Relaxed structures from a DFT study of interstitial C next to interstitial H in C (Fd-3m)

They can include metastable forms and reference structures, such as a clean host or a free molecule. Learned potentials proposed many of the starting structures, and made any amorphous part.

A periodic cell (C257H, charge +1), relaxed in HSE06:
258
Lattice="-7.0913 7.0913 7.0913 7.0913 -7.0913 7.0913 7.0913 7.0913 -7.0913" pbc="T T T"
C 6.212 6.208 -6.207
C 7.1 5.327 -5.318
C 5.324 7.091 -5.319
C 6.22 4.45 -4.431
C 4.438 6.211 -4.429
C 4.441 9.729 -4.431
C 7.095 3.549 -3.546
C 3.555 3.581 -3.531
C 5.326 5.329 -3.541
C 8.864 5.316 -3.546
C 3.549 7.091 -3.541
C 5.323 8.856 -3.545
C 3.555 10.6 -3.533
C 6.21 2.662 -2.656
C 7.981 4.427 -2.66
C 2.661 6.211 -2.652
C 6.211 6.209 -2.653
C 4.436 7.975 -2.654
C 2.661 2.713 -2.62
C 4.438 4.45 -2.649
C 2.66 9.729 -2.649
C 3.543 1.786 -1.766
C 5.319 3.548 -1.77
C 8.864 3.514 -1.795
C 1.774 3.575 -1.75
C 3.549 5.329 -1.763
C 7.093 5.316 -1.767
C 1.772 7.091 -1.766
C 5.323 7.094 -1.767
C 3.546 8.856 -1.766
C 1.773 10.612 -1.757
C 2.658 0.889 -0.887
C 7.976 2.637 -0.896
C 11.53 2.641 -0.894
C 0.89 2.663 -0.885
C 4.432 2.662 -0.882
C 2.66 4.448 -0.872
C 6.205 4.426 -0.884
C 9.755 4.375 -0.924
C 0.885 6.208 -0.88
C 4.436 6.209 -0.879
C 2.659 7.974 -0.88
C 0.885 9.739 -0.876
C 4.427 9.753 -0.887
C 2.655 11.52 -0.885
C 8.854 5.204 -0.054
C 3.54 0.001 -0.002
C 1.773 1.774 0
C 5.311 1.765 -0.001
C 8.864 1.757 -0.005
C 12.417 1.762 -0.004
C 0.004 3.541 0.001
C 3.544 3.549 0.004
C 7.079 3.509 -0.01
C 10.647 3.511 -0.01
C 1.773 5.325 0.009
C 5.321 5.316 0.002
C -0.003 7.091 0.004
C 3.547 7.092 0.005
C 1.772 8.859 0.006
C 0.001 10.636 0.002
C 1.772 12.409 -0.001
C 2.654 -0.884 0.886
C 6.197 -0.88 0.884
C 9.753 -0.881 0.884
C 0.891 0.884 0.885
C 4.425 0.883 0.886
C 7.975 0.879 0.884
C 11.529 0.879 0.883
C -0.873 2.643 0.885
C 6.194 2.638 0.885
C 9.754 2.633 0.882
C 2.658 2.659 0.887
C 0.887 4.431 0.888
C 4.431 4.428 0.89
C 7.96 4.363 0.87
C -0.886 6.2 0.887
C 2.66 6.207 0.891
C 6.208 6.199 0.897
C 0.885 7.977 0.89
C 4.432 7.98 0.887
C -0.884 9.757 0.89
C 2.658 9.75 0.887
C 0.888 11.524 0.887
C 3.536 -1.766 1.772
C 7.084 -1.759 1.773
C 10.642 -1.759 1.774
C 1.773 0.001 1.773
C 5.311 0 1.773
C 8.864 -0.001 1.773
C 0.008 1.765 1.772
C 3.539 1.768 1.773
C 7.085 1.758 1.773
C 10.642 1.757 1.772
C -1.752 3.514 1.772
C 1.773 3.545 1.773
C 5.302 3.521 1.772
C 8.863 3.503 1.773
C 7.046 5.228 1.761
C 0 5.316 1.772
C 3.546 5.318 1.773
C -1.772 7.087 1.776
C 1.772 7.092 1.772
C 5.32 7.091 1.774
C -0.001 8.865 1.773
C 3.546 8.865 1.772
C 1.772 10.637 1.772
C -1.748 10.67 1.776
C 6.194 -2.641 2.661
C 9.754 -2.635 2.666
C 0.891 -0.884 2.66
C 4.425 -0.884 2.66
C 7.975 -0.88 2.661
C -0.881 0.882 2.66
C 2.655 0.885 2.66
C 6.198 0.88 2.662
C 9.752 0.879 2.661
C 4.421 2.647 2.66
C 7.973 2.634 2.664
C 0.887 2.659 2.658
C -0.886 4.427 2.655
C 2.658 4.433 2.658
C 6.178 4.388 2.662
C 9.767 4.363 2.677
C 7.935 6.029 2.701
C 0.885 6.208 2.654
C 4.433 6.203 2.658
C -0.887 7.98 2.661
C 2.66 7.976 2.655
C -2.614 9.814 2.673
C 0.887 9.75 2.658
C 2.657 11.523 2.658
C 5.312 -1.766 3.547
C 0.003 0 3.547
C 3.541 -0.001 3.548
C 7.087 -0.001 3.549
C 1.772 1.774 3.546
C 5.311 1.765 3.549
C 0 3.549 3.542
C 3.543 3.544 3.544
C -1.779 5.316 3.544
C 1.772 5.327 3.536
C 5.317 5.31 3.542
C -0.002 7.092 3.542
C 3.548 7.091 3.541
C -1.765 8.878 3.548
C 1.773 8.857 3.537
C 3.544 10.632 3.541
C 7.082 -3.516 3.554
C 8.864 -1.759 3.552
C 8.863 1.758 3.551
C 7.084 3.518 3.553
C 8.875 5.228 3.591
C 6.206 -4.428 4.43
C 4.432 -2.665 4.427
C 7.976 -2.641 4.442
C 2.658 -0.892 4.432
C 6.201 -0.885 4.435
C 0.884 0.889 4.432
C 4.425 0.883 4.437
C 7.974 0.88 4.438
C 6.198 2.646 4.439
C -0.89 2.662 4.427
C 2.655 2.666 4.429
C -2.662 4.426 4.431
C 0.884 4.45 4.416
C 4.431 4.43 4.432
C -0.893 6.209 4.426
C 2.66 6.208 4.425
C 6.214 6.199 4.422
C -2.662 7.988 4.432
C 0.885 7.974 4.426
C 4.437 7.974 4.425
C 2.66 9.734 4.418
C 7.974 4.388 4.458
C 5.32 -3.55 5.317
C 3.544 -1.789 5.31
C 7.09 -1.766 5.324
C 1.769 -0.004 5.317
C 5.315 -0.004 5.321
C -0.003 1.786 5.31
C 3.54 1.774 5.322
C 7.087 1.765 5.325
C -1.776 3.548 5.317
C 5.316 3.543 5.32
C 1.77 3.579 5.294
C -3.549 5.316 5.316
C -0.006 5.329 5.31
C 3.548 5.326 5.311
C 7.095 5.31 5.319
C -1.779 7.094 5.314
C 1.773 7.091 5.312
C 5.327 7.09 5.309
C -0.001 8.856 5.313
C 3.549 8.853 5.31
C 6.21 -2.665 6.204
C 0.898 -0.894 6.214
C 4.438 -0.907 6.199
C -0.887 0.896 6.207
C 2.637 0.89 6.196
C 6.2 0.883 6.211
C 0.872 2.723 6.159
C 4.427 2.663 6.209
C 6.205 4.43 6.206
C -0.897 4.45 6.198
C 2.66 4.453 6.194
C -2.667 6.209 6.2
C 0.883 6.211 6.199
C 4.439 6.207 6.198
C 7.978 6.203 6.203
C -0.892 7.975 6.201
C 2.662 7.97 6.198
C 1.735 1.882 7.024
C 5.326 -1.789 7.092
C 0.007 0.016 7.109
C 3.545 -0.05 7.091
C -1.78 1.786 7.094
C 5.315 1.774 7.096
C -3.55 3.549 7.092
C -0.015 3.581 7.082
C 3.552 3.577 7.084
C -1.783 5.329 7.087
C 1.771 5.332 7.086
C 5.325 5.326 7.088
C -7.087 7.091 7.088
C -0.005 7.091 7.087
C 3.55 7.09 7.086
C 2.711 -1.141 7.924
C 0.784 1.1 7.926
C 4.468 -2.716 7.973
H 2.615 0.743 8.022
C 4.441 0.89 8
C -0.926 2.713 7.976
C 2.667 2.729 7.97
C -2.674 4.448 7.977
C 0.879 4.456 7.974
C 4.442 4.453 7.976
C 1.903 0.665 8.734
C 3.599 -1.887 8.874
C 1.78 -0.623 8.856
C -0.063 1.863 8.866
C 3.612 1.882 8.902
C -1.796 3.575 8.862
C 1.769 3.584 8.867
C 4.422 -0.894 9.739
C -0.883 0.894 9.738
C -2.661 2.663 9.746
C 0.871 2.713 9.766
C 2.71 1.1 9.853
C 0.025 -0.006 10.612
C 3.528 0.016 10.63
C -1.77 1.774 10.635
C 1.77 1.863 10.699
C 2.648 -0.892 11.52
C 0.899 0.894 11.519
C 1.771 0 12.407
C 0.001 1.774 12.406
C -0.88 0.883 13.291

A periodic cell (C257H, net moment 1 μB), relaxed in HSE06:
258
Lattice="-7.0913 7.0913 7.0913 7.0913 -7.0913 7.0913 7.0913 7.0913 -7.0913" pbc="T T T"
C 6.237 6.229 -6.228
C 5.326 7.101 -5.325
C 4.441 6.209 -4.441
C 3.556 3.565 -3.553
C 5.328 5.323 -3.554
C 3.552 7.088 -3.552
C 10.636 3.543 -3.544
C 8.863 5.316 -3.549
C 3.541 10.632 -3.54
C 2.674 2.697 -2.67
C 6.209 2.663 -2.659
C 9.749 2.656 -2.656
C 4.443 4.444 -2.665
C 7.978 4.431 -2.661
C 2.664 6.205 -2.664
C 6.211 6.206 -2.663
C 4.439 7.97 -2.661
C 2.668 9.715 -2.666
C 3.585 1.831 -1.773
C 7.091 1.772 -1.772
C 10.634 1.779 -1.768
C 8.862 3.546 -1.772
C 1.779 3.572 -1.777
C 5.334 3.563 -1.774
C 3.553 5.326 -1.776
C 7.096 5.321 -1.774
C 1.775 7.084 -1.775
C 5.326 7.087 -1.774
C 3.556 8.842 -1.774
C 1.787 10.569 -1.786
C 6.203 0.887 -0.887
C 9.751 0.888 -0.885
C 2.719 0.986 -0.887
C 0.889 2.702 -0.883
C 4.455 2.692 -0.889
C 7.977 2.659 -0.887
C 2.666 4.447 -0.887
C 6.214 4.44 -0.888
C 9.739 4.441 -0.885
C 0.886 6.204 -0.886
C 4.439 6.205 -0.886
C 2.665 7.962 -0.885
C 0.886 9.708 -0.885
C 4.452 9.72 -0.884
C 2.707 11.429 -0.878
C 10.639 0.003 0.001
C 1.789 1.834 0.017
C 5.319 1.776 -0.005
C 8.863 1.772 -0.001
C 7.092 3.545 -0.001
C -0.005 3.572 0.007
C 3.556 3.567 0.002
C 1.774 5.325 0.003
C 5.326 5.322 0.002
C 8.858 5.321 0.002
C -0.003 7.084 0.003
C 3.552 7.084 0.003
C 1.777 8.838 0.005
C 5.331 8.848 0.001
C -0.014 10.569 0.015
C 3.579 10.582 0.002
C 1.818 12.207 0.046
C -0.044 0.234 0.087
C 4.425 0.886 0.883
C 7.976 0.877 0.877
C 11.517 0.901 0.887
C 0.885 0.986 0.947
C -0.898 2.697 0.902
C 2.667 2.692 0.895
C 6.205 2.653 0.881
C 9.746 2.663 0.887
C 0.885 4.447 0.894
C 4.438 4.439 0.888
C 7.976 4.43 0.888
C -0.892 6.205 0.892
C 2.663 6.204 0.891
C 6.21 6.203 0.89
C 0.887 7.962 0.893
C 4.44 7.967 0.892
C -0.894 9.715 0.896
C 2.668 9.718 0.896
C 0.894 11.429 0.935
C 1.758 0.007 1.763
C 5.311 -0.005 1.765
C 8.865 -0.004 1.766
C -0.001 1.831 1.813
C 3.542 1.777 1.77
C 7.089 1.753 1.756
C 10.632 1.776 1.776
C 5.317 3.539 1.767
C 8.858 3.54 1.774
C -1.781 3.565 1.784
C 1.774 3.567 1.784
C -0.004 5.326 1.781
C 3.549 5.32 1.777
C 7.091 5.313 1.775
C -1.78 7.088 1.78
C 1.775 7.084 1.78
C 5.326 7.086 1.78
C -0.002 8.842 1.784
C 3.553 8.847 1.781
C -1.768 10.632 1.769
C 1.774 10.582 1.807
C 0.019 12.404 1.76
C 9.757 -2.648 2.649
C 4.421 -0.89 2.649
C 6.199 0.873 2.649
C 7.974 2.623 2.635
C 6.202 -2.651 2.652
C 0.887 -0.886 2.653
C 7.977 -0.887 2.652
C -0.884 0.901 2.664
C 2.655 0.886 2.653
C 9.751 0.878 2.654
C -2.662 2.664 2.663
C 0.883 2.692 2.683
C 4.429 2.653 2.657
C -0.893 4.444 2.671
C 2.66 4.439 2.666
C 6.206 4.412 2.651
C 9.743 4.432 2.671
C -2.669 6.209 2.669
C 0.886 6.205 2.667
C 4.436 6.199 2.664
C 7.979 6.202 2.663
C -0.889 7.97 2.667
C 2.664 7.967 2.669
C 0.888 9.72 2.68
C 4.434 9.746 2.662
C -2.656 9.755 2.657
C -0.88 11.524 2.65
C 2.655 11.511 2.661
C 7.09 -3.523 3.534
C 5.31 -1.77 3.538
C 8.868 -1.766 3.538
C 0.001 0.003 3.542
C 3.537 -0.005 3.539
C 7.087 -0.008 3.539
C -1.774 1.776 3.549
C 1.767 1.777 3.547
C 5.309 1.752 3.537
C 8.865 1.75 3.536
C 3.539 3.539 3.545
C 7.087 3.48 3.503
C 5.314 5.296 3.542
C -1.77 8.867 3.546
C 0.004 10.633 3.545
C -0.002 3.563 3.562
C -1.782 5.323 3.556
C 1.773 5.322 3.554
C 8.843 5.312 3.564
C -3.553 7.101 3.554
C -0.003 7.087 3.554
C 3.552 7.086 3.554
C 1.773 8.848 3.559
C 6.198 -4.397 4.426
C 4.424 -2.651 4.43
C 7.979 -2.644 4.426
C 2.653 -0.888 4.428
C 6.199 -0.888 4.427
C 0.884 0.887 4.431
C 4.421 0.873 4.427
C 7.976 0.87 4.426
C 6.192 2.62 4.42
C -0.887 2.663 4.437
C 2.653 2.653 4.433
C 7.969 4.315 4.377
C -2.669 4.432 4.439
C 0.884 4.44 4.442
C 4.423 4.412 4.434
C 6.21 6.15 4.438
C -0.891 6.206 4.439
C 2.662 6.203 4.438
C -2.655 7.992 4.436
C 0.887 7.971 4.441
C 4.438 7.978 4.439
C -4.456 6.229 4.465
C 7.081 -5.244 5.309
C 5.306 -3.523 5.318
C 3.537 -1.769 5.317
C 7.088 -1.766 5.316
C 1.767 -0.003 5.317
C 5.31 -0.008 5.316
C 7.086 1.746 5.314
C 0 1.772 5.319
C 3.528 1.753 5.318
C -1.774 3.541 5.323
C 1.771 3.545 5.32
C 5.275 3.48 5.315
C 7.036 5.048 5.264
C -3.559 5.313 5.338
C -0.002 5.321 5.324
C 3.547 5.313 5.319
C -1.777 7.094 5.32
C 1.774 7.089 5.323
C 5.314 7.096 5.341
C -5.232 7.326 5.276
H 7.148 6.933 5.376
C 6.141 -6.087 6.243
C 4.405 -4.396 6.209
C 6.198 -2.644 6.207
C 0.885 -0.886 6.205
C 4.424 -0.887 6.205
C -0.879 0.879 6.206
C 2.649 0.877 6.204
C 6.198 0.87 6.204
C 4.406 2.623 6.202
C 0.885 2.659 6.205
C 6.148 4.315 6.197
C -0.889 4.431 6.206
C 2.66 4.43 6.204
C 7.97 5.559 6.198
C -2.667 6.205 6.207
C 0.886 6.205 6.204
C 4.435 6.202 6.207
C 5.271 -5.25 7.103
C 3.528 -3.526 7.093
C 5.31 -1.766 7.096
C 0.004 -0.002 7.093
C 3.538 -0.004 7.093
C 1.771 1.772 7.091
C 5.308 1.75 7.093
C -0.001 3.546 7.09
C 3.546 3.54 7.086
C -1.777 5.316 7.091
C 1.774 5.321 7.086
C 5.336 5.312 7.071
C -3.556 7.099 7.077
C -0.002 7.088 7.086
C -4.462 6.188 7.948
C 4.421 -2.648 7.985
C 2.653 -0.886 7.982
C 0.887 0.888 7.979
C 4.426 0.878 7.979
C -0.884 2.656 7.977
C 2.659 2.663 7.974
C -2.659 4.419 7.974
C 0.887 4.441 7.967
C 4.443 4.432 7.971
C -0.891 6.204 7.972
C 2.662 6.205 7.973
C 1.774 3.565 8.847
C 3.536 -1.768 8.874
C 1.773 0.003 8.867
C 0.004 1.779 8.863
C 3.548 1.776 8.86
C -1.772 3.543 8.864
C -3.558 5.311 8.853
C -0.002 5.322 8.856
C 3.554 5.323 8.855
C 2.659 0.901 9.745
C 0.89 2.695 9.724
C -0.88 0.887 9.757
C 0.022 0.004 10.634
C -1.768 1.777 10.643
C 1.783 1.841 10.59
C 0.924 1.004 11.46
C 0.77 -0.228 13.181

A periodic cell (C257H, charge -1), relaxed in HSE06:
258
Lattice="-7.0913 7.0913 7.0913 7.0913 -7.0913 7.0913 7.0913 7.0913 -7.0913" pbc="T T T"
C 5.33 7.103 -5.329
C 4.444 6.211 -4.444
C 3.558 3.567 -3.555
C 5.331 5.324 -3.557
C 8.862 5.315 -3.552
C 3.554 7.088 -3.553
C 3.538 10.633 -3.537
C 2.675 2.7 -2.672
C 6.209 2.664 -2.66
C 9.749 2.655 -2.655
C 4.445 4.446 -2.667
C 7.978 4.431 -2.663
C 2.665 6.206 -2.665
C 6.212 6.206 -2.665
C 4.439 7.969 -2.661
C 2.665 9.715 -2.663
C 3.587 1.835 -1.772
C 7.091 1.772 -1.772
C 10.635 1.779 -1.767
C 8.861 3.546 -1.773
C 1.78 3.575 -1.777
C 5.336 3.565 -1.775
C 3.555 5.326 -1.777
C 7.096 5.321 -1.775
C 1.775 7.083 -1.776
C 5.327 7.087 -1.775
C 3.556 8.841 -1.774
C 1.785 10.57 -1.784
C 6.202 0.887 -0.888
C 9.752 0.887 -0.885
C 2.717 0.995 -0.888
C 0.889 2.705 -0.883
C 4.457 2.694 -0.89
C 7.977 2.659 -0.887
C 2.667 4.449 -0.888
C 6.215 4.44 -0.888
C 9.738 4.441 -0.885
C 0.885 6.205 -0.886
C 4.441 6.205 -0.887
C 7.976 6.204 -0.886
C 2.665 7.961 -0.885
C 0.886 9.706 -0.886
C 4.454 9.716 -0.882
C 2.706 11.429 -0.868
C 10.641 0.003 0
C 1.789 1.84 0.018
C 5.318 1.776 -0.005
C 8.863 1.772 -0.001
C 7.092 3.545 -0.001
C -0.005 3.575 0.008
C 3.557 3.569 0.002
C 1.775 5.326 0.003
C 5.327 5.322 0.002
C 8.857 5.321 0.003
C -0.004 7.083 0.003
C 3.553 7.083 0.003
C 1.777 8.837 0.005
C 5.334 8.845 0.001
C -0.012 10.57 0.013
C 3.582 10.575 0.001
C 1.81 12.203 0.038
C -0.04 0.255 0.081
C -0.839 13.324 0.847
C 4.422 0.885 0.881
C 7.976 0.875 0.875
C 11.518 0.903 0.887
C 0.884 0.995 0.946
C -0.9 2.7 0.903
C 2.667 2.695 0.896
C 6.204 2.652 0.881
C 9.744 2.664 0.888
C 0.884 4.449 0.895
C 4.439 4.439 0.888
C 7.975 4.429 0.889
C -0.893 6.206 0.893
C 2.663 6.203 0.892
C 6.211 6.202 0.892
C 0.887 7.961 0.894
C 4.442 7.965 0.893
C -0.891 9.715 0.893
C 2.669 9.714 0.897
C 0.904 11.429 0.934
C 0.026 12.405 1.75
C 1.756 0.007 1.758
C 5.308 -0.006 1.763
C 8.866 -0.005 1.764
C 7.09 1.75 1.754
C 0 1.835 1.815
C 3.541 1.777 1.769
C 10.632 1.777 1.775
C 5.317 3.538 1.767
C 8.857 3.54 1.775
C -1.783 3.567 1.786
C 1.774 3.569 1.785
C -0.005 5.326 1.783
C 3.55 5.32 1.778
C 7.092 5.312 1.778
C -1.782 7.088 1.782
C 1.775 7.083 1.781
C 5.327 7.085 1.782
C -0.002 8.841 1.784
C 3.553 8.845 1.781
C -1.765 10.633 1.766
C 1.773 10.575 1.81
C 9.759 -2.646 2.647
C 0.888 -0.886 2.648
C 4.418 -0.893 2.646
C 2.653 0.885 2.65
C 6.197 0.871 2.647
C 7.972 2.619 2.632
C -0.876 11.526 2.645
C 6.201 -2.651 2.651
C 7.977 -0.887 2.651
C -0.883 0.902 2.662
C 9.752 0.878 2.653
C -2.664 2.665 2.665
C 0.882 2.694 2.685
C 4.428 2.652 2.657
C -0.895 4.446 2.673
C 2.66 4.439 2.667
C 6.206 4.408 2.652
C 9.739 4.435 2.676
C -2.672 6.211 2.673
C 0.885 6.205 2.669
C 4.439 6.196 2.667
C 7.978 6.202 2.667
C -0.889 7.969 2.667
C 2.665 7.965 2.67
C 0.89 9.716 2.682
C 4.434 9.745 2.663
C -2.655 9.757 2.655
C 2.654 11.507 2.66
C 7.089 -3.522 3.533
C 5.309 -1.771 3.537
C 8.868 -1.765 3.537
C 0.002 0.003 3.54
C 3.535 -0.006 3.537
C 7.087 -0.009 3.537
C 5.309 1.75 3.537
C 8.865 1.749 3.535
C -1.774 1.777 3.549
C 1.767 1.776 3.546
C 3.539 3.538 3.545
C 7.088 3.473 3.501
C 5.318 5.294 3.546
C -1.77 8.868 3.546
C 0.005 10.632 3.543
C 3.545 10.633 3.548
C -0.003 3.565 3.564
C -1.785 5.324 3.559
C 1.774 5.322 3.555
C 8.836 5.313 3.574
C -3.557 7.103 3.558
C -0.003 7.087 3.555
C 3.553 7.085 3.555
C 1.773 8.845 3.562
C 6.198 -4.395 4.426
C 4.423 -2.651 4.43
C 7.979 -2.643 4.425
C 2.651 -0.889 4.427
C 6.198 -0.888 4.426
C 0.884 0.887 4.43
C 4.419 0.871 4.425
C 7.976 0.869 4.426
C 6.191 2.616 4.419
C -0.888 2.664 4.438
C 2.652 2.652 4.432
C 7.959 4.316 4.378
C -2.675 4.435 4.443
C 0.884 4.44 4.443
C 4.424 4.408 4.434
C 6.216 6.143 4.444
C -0.893 6.206 4.44
C 2.664 6.202 4.439
C -2.657 7.994 4.436
C 0.887 7.969 4.443
C 4.44 7.977 4.441
C -4.472 6.233 4.48
C 7.081 -5.239 5.309
C 5.305 -3.522 5.318
C 3.535 -1.769 5.316
C 7.087 -1.766 5.315
C 1.765 -0.004 5.317
C 5.309 -0.009 5.315
C 3.526 1.75 5.318
C 7.086 1.744 5.314
C 0 1.772 5.319
C -1.776 3.541 5.325
C 1.771 3.545 5.32
C 5.273 3.473 5.316
C 7.044 5.049 5.272
C -3.57 5.314 5.345
C -0.003 5.321 5.325
C 3.55 5.312 5.32
C -1.78 7.094 5.321
C 1.774 7.088 5.324
C 5.319 7.095 5.341
C -5.239 7.346 5.279
H 7.156 6.928 5.384
C 6.144 -6.079 6.243
C 4.404 -4.394 6.21
C 6.197 -2.643 6.207
C 4.422 -0.887 6.205
C -0.877 0.877 6.207
C 2.647 0.875 6.204
C 6.197 0.869 6.204
C 4.404 2.619 6.2
C 0.885 2.659 6.205
C 6.15 4.316 6.187
C -0.891 4.431 6.206
C 2.661 4.429 6.203
C 7.969 5.556 6.199
C -2.671 6.205 6.207
C 0.886 6.204 6.204
C 4.439 6.202 6.206
C 5.27 -5.247 7.101
C 3.526 -3.525 7.094
C 5.309 -1.765 7.096
C 0.005 -0.003 7.094
C 3.536 -0.005 7.094
C 5.307 1.749 7.093
C 1.771 1.772 7.091
C -0.001 3.546 7.089
C 3.547 3.54 7.085
C -1.78 5.315 7.09
C 1.775 5.321 7.085
C 5.346 5.313 7.064
C -3.562 7.098 7.076
C -0.003 7.087 7.085
C -4.468 6.18 7.942
C 4.419 -2.646 7.987
C 2.652 -0.885 7.984
C 0.887 0.887 7.98
C 4.425 0.878 7.98
C -0.883 2.655 7.977
C 2.66 2.664 7.973
C -2.66 4.415 7.973
C 0.887 4.441 7.966
C 4.448 4.435 7.967
C -0.893 6.202 7.971
C 2.664 6.206 7.971
C 1.775 3.566 8.845
C -3.562 5.308 8.849
C 3.533 -1.768 8.877
C 1.772 0.003 8.869
C 0.005 1.779 8.863
C 3.547 1.777 8.86
C -1.772 3.542 8.864
C -0.003 5.322 8.855
C 3.558 5.324 8.852
C 2.658 0.903 9.746
C 0.891 2.698 9.723
C -0.878 0.886 9.76
C 0.022 0.004 10.639
C -1.767 1.777 10.644
C 1.782 1.844 10.59
C 0.924 1.012 11.464
C 0.778 -0.23 13.189
